Relaxed structures from a DFT study of a regular Si-O bond near the interface of SiO2 on Si(001)

They can include metastable forms and reference structures, such as a clean host or a free molecule. Learned potentials proposed many of the starting structures, and made any amorphous part.

A reaction's end (H8O86Si166), relaxed in HSE06:
260
Lattice="12.1738 0 0 0 12.1738 0 -0.3008 0.1299 29.8115" pbc="T T T"
O 0.967 8.332 0.034
O 5.981 6.08 0.133
Si 9.366 11.264 0.134
O 3.824 1.381 0.249
Si 2.461 8.957 0.419
O 10.43 10.117 0.513
Si 2.272 0.926 0.566
Si 5.303 1.922 0.717
Si 4.491 5.562 0.651
Si 7.467 6.622 0.699
Si 11.724 7.689 0.655
Si 7.126 10.571 0.655
Si 11.909 3.913 0.766
Si 9.564 3.297 0.929
O 9.865 0.33 1.025
Si 2.328 10.984 1.703
Si 3.521 7.346 1.837
Si 6.12 0.081 1.947
Si 10.912 9.442 1.946
Si 1.12 2.435 1.971
Si 12.101 5.878 2.003
Si 7.208 8.594 1.955
Si 4.824 3.741 2.079
Si 8.416 4.975 2.065
Si 9.66 1.403 2.242
Si 0.522 10.418 3.183
Si 4.178 11.561 3.162
Si 2.924 3.144 3.328
Si 1.768 6.645 3.272
Si 5.326 8.012 3.254
Si 9.043 9.095 3.349
Si 6.641 4.286 3.426
Si 10.251 5.561 3.407
Si 7.806 0.69 3.456
Si 11.586 1.781 3.464
Si 3.546 1.221 4.57
Si 1.127 8.549 4.555
Si 4.752 9.804 4.642
Si 10.877 3.678 4.702
Si 2.365 4.919 4.731
Si 5.99 6.182 4.652
Si 8.441 10.961 4.684
Si -0.049 12.108 4.737
Si 7.201 2.484 4.802
Si 9.652 7.347 4.777
Si 1.78 0.609 6.024
Si 5.328 1.833 6.029
Si 4.2 5.529 6.046
Si 11.524 7.973 6.028
Si 2.929 9.155 5.982
Si 6.593 10.367 6.021
Si 9.064 3.074 6.084
Si 0.52 4.305 6.052
Si 7.798 6.737 6.067
Si 10.26 11.555 6.056
Si 9.665 1.228 7.399
Si 1.139 2.453 7.37
Si 4.771 3.675 7.385
Si 8.425 4.902 7.415
Si 12.097 6.134 7.393
Si 3.563 7.352 7.383
Si 7.2 8.558 7.415
Si 10.876 9.754 7.424
Si 2.353 10.965 7.384
Si 5.98 12.193 7.383
Si 7.818 0.635 8.731
Si 11.489 1.855 8.741
Si 2.95 3.075 8.739
Si 10.266 5.52 8.746
Si 1.747 6.722 8.747
Si 4.166 11.571 8.748
Si 6.595 4.268 8.755
Si 5.383 7.935 8.768
Si 9.038 9.142 8.773
Si 0.526 10.392 8.758
Si -0.084 0.051 10.112
Si 3.553 1.242 10.089
Si 7.227 2.454 10.107
Si 10.89 3.69 10.099
Si 2.362 4.894 10.107
Si 5.979 6.087 10.126
Si 9.63 7.3 10.13
Si 1.115 8.544 10.088
Si 4.775 9.762 10.111
Si 8.429 10.995 10.096
Si 5.385 1.84 11.436
Si 11.471 7.92 11.449
Si 2.939 9.131 11.434
Si 6.601 10.392 11.449
Si 1.734 0.657 11.474
Si 9.056 3.098 11.455
Si 0.557 4.269 11.466
Si 4.16 5.488 11.508
Si 7.807 6.67 11.498
Si 10.251 11.624 11.45
Si 9.676 1.297 12.813
Si 4.797 3.632 12.834
Si -0.047 6.094 12.798
Si 3.522 7.338 12.84
Si 7.175 8.542 12.768
Si 10.822 9.76 12.755
Si 2.317 10.954 12.755
Si 5.987 12.216 12.814
Si 1.173 2.475 12.885
Si 8.435 4.854 12.906
Si 7.821 0.743 14.14
Si 5.364 7.969 14.146
Si 8.974 9.191 14.096
Si 0.488 10.315 14.078
Si 4.127 11.545 14.109
Si 11.486 1.899 14.213
Si 10.342 5.499 14.173
Si 1.727 6.684 14.231
Si 3.042 2.998 14.268
Si 6.565 4.221 14.263
Si 9.693 7.39 15.408
Si 8.364 11.061 15.41
Si -0.113 12.139 15.412
Si 5.97 6.16 15.476
Si 1.038 8.529 15.539
Si 4.756 9.774 15.519
Si 3.578 1.087 15.607
Si 10.915 3.715 15.638
Si 2.498 4.877 15.576
Si 7.13 2.383 15.721
Si 7.93 6.584 16.652
Si 6.425 10.925 16.729
Si 10.272 11.407 16.712
Si 1.769 0.082 16.792
Si 2.82 9.333 16.796
Si 8.863 3.54 16.863
Si 0.694 4.311 16.922
Si 11.231 8.429 16.853
Si 5.523 1.034 16.975
Si 4.297 5.554 16.988
O 8.266 5.05 17.115
O 10.726 9.924 17.234
O 2.319 10.801 17.297
O 0.484 5.766 17.623
H 4.789 4.329 17.686
H 10.026 0.106 17.889
O 7.846 7.617 17.919
O 3.057 8.391 18.129
O 6.873 10.156 18.118
O 1.274 0.736 18.196
O 1.053 3.311 18.161
O 11.296 7.772 18.345
O 9.168 3.042 18.394
Si 4.141 7.281 18.621
O 10.418 5.317 18.849
Si 11.697 6.29 18.81
Si 7.006 8.69 18.784
O 5.522 8.075 18.908
Si 1.591 2.067 19.033
Si 4.608 1.318 19.194
O 3.202 2.168 19.229
Si 9.661 4.077 19.546
O 4.317 12.003 19.805
O 3.746 6.702 20.113
O 5.641 2.092 20.173
O 0.305 6.305 20.198
H 9.268 7.122 20.231
O 7.759 8.88 20.192
O 0.788 1.958 20.434
O 8.421 4.615 20.406
O 10.737 3.346 20.461
H 2.141 10.982 20.627
O 6.115 5.75 20.782
H 9.748 7.028 20.784
H 2.458 7.832 20.986
O 8.016 1.474 21.102
O 8.698 11.155 21.145
Si 3.472 11.386 21.071
O 10.604 0.836 21.16
Si 11.541 2.166 21.174
Si 4.738 6.359 21.373
Si 6.556 2.022 21.503
Si 7.297 4.918 21.502
Si 8.111 9.705 21.537
Si 0.559 6.954 21.649
O 1.765 8.018 21.627
Si 9.116 0.437 21.673
O 4.245 10.12 21.709
O 6.719 3.522 22.079
O 11.417 7.725 22.137
O 3.356 0.363 22.208
O 5.063 7.703 22.193
O 4.049 5.231 22.296
O 6.744 9.796 22.376
O 9.222 9.028 22.471
O 5.863 1.09 22.642
O 0.828 5.694 22.625
Si 5.246 9.253 22.613
O 11.784 2.651 22.696
O 7.803 5.804 22.758
Si 4.338 1.146 23.215
O 3.901 2.694 23.18
O 10.006 4.588 23.21
Si 10.402 8.27 23.243
O 9.041 0.532 23.287
Si 3.906 4.245 23.57
Si 11.03 3.511 23.839
Si 8.976 5.651 23.86
O 9.736 7.053 24.086
Si 1.105 5.322 24.16
O 4.979 9.409 24.209
O 2.498 4.547 24.28
O 11.24 9.201 24.268
O 11.304 0.241 24.496
Si 9.859 0.943 24.608
O 4.238 0.464 24.687
O 10.123 2.53 24.741
O -0.044 4.314 24.707
O 5.071 4.523 24.664
O 1.137 6.679 25.02
O 1.695 11.993 24.992
O 4.809 7.05 25.166
O 8.418 5.121 25.273
Si 5.433 8.505 25.478
O 7.057 8.511 25.64
Si 0.224 12.16 25.642
Si 3.09 12.282 25.773
O 9.068 0.469 25.912
Si 4.962 5.606 25.862
Si 11.171 9.391 25.879
O 9.587 9.419 26.171
O -0.248 10.761 26.342
Si 1.13 7.38 26.471
O 2.265 8.531 26.504
O 0.324 1.319 26.597
O 11.878 8.138 26.642
O 2.917 1.396 26.748
Si 7.772 5.08 26.747
O 6.299 5.733 26.743
Si 8.063 9.276 26.662
O 3.319 11.011 26.738
O 3.705 5.208 26.774
O 7.463 10.771 26.837
O 4.812 8.979 26.898
O 7.485 3.564 27.205
Si 8.288 12.112 27.201
Si 3.318 9.488 27.266
Si 1.57 1.93 27.48
O 1.761 3.549 27.637
O 1.414 6.205 27.569
O 7.286 1.054 27.775
Si 2.498 5.003 27.813
O 8.736 5.898 27.764
O 8.139 8.48 28.064
Si 7.296 2.531 28.425
O 9.325 11.739 28.381
Si 8.733 7.16 28.811
O 1.289 1.217 28.907
O 3.002 9.394 28.852
H -0.17 4.275 29.167
H 6.036 10.486 29.227
O 5.901 2.609 29.261
O 3.171 5.176 29.277
O 10.258 7.439 29.346
O 8.559 2.822 29.38

A reaction's end (H8O86Si166), relaxed in HSE06:
260
Lattice="12.1738 0 0 0 12.1738 0 -0.3008 0.1299 29.8115" pbc="T T T"
O 0.963 8.329 0.03
O 5.982 6.076 0.128
Si 9.371 11.259 0.146
O 3.824 1.378 0.252
Si 2.457 8.954 0.416
O 10.436 10.112 0.518
Si 2.273 0.922 0.568
Si 4.491 5.556 0.643
Si 11.72 7.681 0.648
Si 5.301 1.92 0.724
Si 7.47 6.617 0.688
Si 7.13 10.571 0.663
Si 11.914 3.911 0.767
Si 9.569 3.295 0.93
O 9.876 0.325 1.034
Si 2.33 10.982 1.705
Si 3.523 7.344 1.83
Si 10.917 9.434 1.95
Si 6.123 0.081 1.953
Si 1.125 2.435 1.973
Si 12.105 5.877 2.002
Si 7.215 8.59 1.952
Si 4.826 3.743 2.081
Si 8.422 4.977 2.063
Si 9.667 1.404 2.246
Si 5.33 8.014 3.249
Si 0.526 10.418 3.188
Si 4.181 11.563 3.165
Si 2.927 3.147 3.331
Si 1.772 6.648 3.27
Si 6.646 4.291 3.424
Si 10.256 5.564 3.407
Si 9.047 9.097 3.35
Si 7.812 0.694 3.459
Si 11.593 1.784 3.469
Si 3.553 1.227 4.574
Si 5.999 6.189 4.649
Si 1.138 8.553 4.559
Si 4.762 9.808 4.642
Si 10.886 3.684 4.703
Si 2.371 4.926 4.733
Si 8.451 10.966 4.686
Si -0.04 12.112 4.742
Si 7.21 2.492 4.802
Si 9.663 7.352 4.777
Si 1.79 0.615 6.031
Si 5.337 1.845 6.03
Si 4.21 5.542 6.044
Si 11.534 7.98 6.031
Si 2.941 9.164 5.986
Si 6.603 10.376 6.022
Si 9.074 3.081 6.085
Si 0.528 4.314 6.055
Si 7.808 6.744 6.065
Si 10.268 11.563 6.062
Si 5.995 0.033 7.383
Si 9.673 1.239 7.406
Si 1.15 2.463 7.374
Si 4.786 3.693 7.382
Si 8.439 4.912 7.414
Si -0.066 6.144 7.397
Si 3.578 7.363 7.386
Si 7.216 8.567 7.412
Si 10.891 9.764 7.429
Si 2.37 10.972 7.394
Si 7.825 0.653 8.742
Si 11.499 1.866 8.746
Si 2.965 3.098 8.734
Si 1.759 6.738 8.748
Si 6.612 4.284 8.755
Si 10.277 5.531 8.75
Si 5.403 7.946 8.767
Si 9.052 9.152 8.775
Si 0.54 10.404 8.767
Si 4.188 11.584 8.755
Si -0.068 0.065 10.121
Si 3.576 1.27 10.079
Si 7.236 2.478 10.12
Si 10.903 3.703 10.105
Si 2.376 4.914 10.108
Si 6.007 6.103 10.128
Si 9.643 7.313 10.136
Si 1.132 8.555 10.097
Si 4.812 9.773 10.115
Si 8.443 11.008 10.096
Si 5.391 1.866 11.45
Si 2.97 9.15 11.425
Si 1.76 0.701 11.461
Si 9.069 3.119 11.467
Si 0.57 4.291 11.468
Si 4.184 5.507 11.497
Si 7.827 6.688 11.516
Si 11.482 7.929 11.457
Si 6.636 10.396 11.47
Si 10.259 11.636 11.453
Si 2.37 11.001 12.715
Si 6.012 0.06 12.811
Si 9.68 1.309 12.815
Si 4.784 3.661 12.848
Si -0.04 6.105 12.814
Si 3.572 7.361 12.825
Si 7.226 8.555 12.814
Si 10.832 9.772 12.758
Si 1.185 2.506 12.892
Si 8.457 4.877 12.927
Si 0.53 10.382 14
Si 4.158 11.578 14.105
Si 7.832 0.75 14.152
Si 11.489 1.921 14.203
Si 10.366 5.501 14.222
Si 1.773 6.707 14.191
Si 5.394 7.994 14.171
Si 9.036 9.181 14.169
Si 3.025 3.06 14.307
Si 6.568 4.234 14.254
Si 1.171 8.621 15.406
Si 8.39 11.077 15.44
Si -0.086 12.163 15.37
Si 6.005 6.167 15.482
Si 9.8 7.387 15.519
Si 4.802 9.825 15.536
Si 3.594 1.12 15.595
Si 2.454 4.951 15.629
Si 7.107 2.395 15.711
Si 10.897 3.683 15.675
Si 7.973 6.567 16.673
Si 10.319 11.435 16.694
Si 1.774 0.147 16.76
Si 11.478 8.524 16.786
Si 2.859 9.418 16.797
Si 6.462 10.948 16.778
Si 8.825 3.503 16.892
Si 5.514 1.053 16.994
Si 0.593 4.443 16.966
Si 4.306 5.6 16.991
O 8.313 5.044 17.169
O 10.792 9.945 17.213
O 2.295 10.865 17.316
O 0.154 5.929 17.509
H 4.763 4.372 17.708
H 10.108 0.121 17.887
O 7.812 7.621 17.902
O 1.232 0.901 18.095
O 3.085 8.455 18.113
O 1.112 3.513 18.216
O 6.897 10.163 18.169
O -0.105 8.155 18.336
O 8.963 2.897 18.413
Si 4.141 7.324 18.622
O 10.655 4.766 18.833
Si 11.4 6.236 18.85
Si 7.016 8.679 18.811
H 10.167 7.038 18.919
Si 1.556 2.181 19.015
O 5.521 8.103 18.964
H 11.753 8.818 18.96
Si 4.568 1.324 19.211
O 3.166 2.187 19.274
Si 9.572 3.87 19.572
O 4.266 11.998 19.797
O 3.718 6.711 20.092
O 5.638 2.054 20.185
O 0.153 6.225 20.174
O 7.823 8.782 20.203
O 8.429 4.73 20.316
O 0.675 2.006 20.368
H 2.075 11.032 20.636
O 10.374 3.04 20.66
O 6.087 5.737 20.779
H 2.347 7.769 20.919
O 8.02 1.349 21.098
Si 3.424 11.39 21.068
Si 11.48 2.046 21.225
O 8.723 11.05 21.175
O 10.666 0.632 21.278
Si 4.704 6.344 21.353
Si 6.587 1.978 21.492
Si 7.313 4.926 21.452
O 1.624 8.001 21.511
Si 0.434 6.917 21.59
Si 8.076 9.629 21.557
Si 9.124 0.333 21.712
O 4.149 10.09 21.698
O 6.81 3.491 22.009
O 11.285 7.714 22.046
O 3.36 0.361 22.21
O 5.006 7.68 22.195
O 4.007 5.206 22.255
O 6.659 9.791 22.291
O 0.741 5.714 22.625
O 9.095 8.94 22.579
Si 5.177 9.236 22.589
O 5.87 1.1 22.66
O 11.809 2.598 22.711
O 7.817 5.795 22.725
Si 4.341 1.146 23.216
O 3.886 2.687 23.176
O 9.986 4.525 23.189
Si 10.352 8.209 23.248
O 8.997 0.472 23.321
Si 3.87 4.241 23.545
Si 11.023 3.468 23.829
Si 8.968 5.594 23.843
Si 1.061 5.321 24.146
O 9.765 6.969 24.112
O 2.456 4.545 24.238
O 11.231 9.138 24.244
O 4.956 9.405 24.191
O 11.286 0.211 24.496
Si 9.839 0.91 24.619
O 5.039 4.533 24.631
O 4.235 0.459 24.687
O 10.11 2.494 24.734
O -0.072 4.298 24.7
O 1.12 6.664 25.023
O 1.687 11.992 24.974
O 8.385 5.068 25.248
O 4.79 7.051 25.159
Si 5.415 8.507 25.463
O 7.039 8.515 25.624
Si 0.216 12.138 25.632
Si 4.941 5.601 25.842
Si 3.078 12.277 25.764
O 9.065 0.461 25.939
Si 11.161 9.361 25.855
O 9.575 9.413 26.139
O -0.244 10.725 26.313
Si 1.113 7.364 26.473
O 2.246 8.517 26.507
O 0.315 1.289 26.6
O 11.858 8.117 26.641
Si 8.055 9.268 26.646
O 2.905 1.389 26.74
Si 7.755 5.058 26.73
O 6.282 5.712 26.72
O 3.293 11.004 26.728
O 3.684 5.196 26.752
O 7.456 10.76 26.845
O 4.796 8.982 26.884
O 7.471 3.547 27.209
Si 8.28 12.099 27.219
Si 3.301 9.481 27.259
Si 1.559 1.915 27.477
O 1.749 3.536 27.635
O 1.402 6.191 27.573
O 8.723 5.886 27.737
O 7.279 1.038 27.799
Si 2.488 4.99 27.806
O 8.143 8.465 28.042
Si 7.292 2.522 28.434
O 9.324 11.725 28.392
Si 8.731 7.145 28.791
O 2.995 9.391 28.848
O 1.287 1.208 28.909
H -0.165 4.273 29.168
H 6.043 10.49 29.232
O 5.899 2.609 29.27
O 3.177 5.167 29.265
O 10.253 7.424 29.339
O 8.559 2.82 29.383
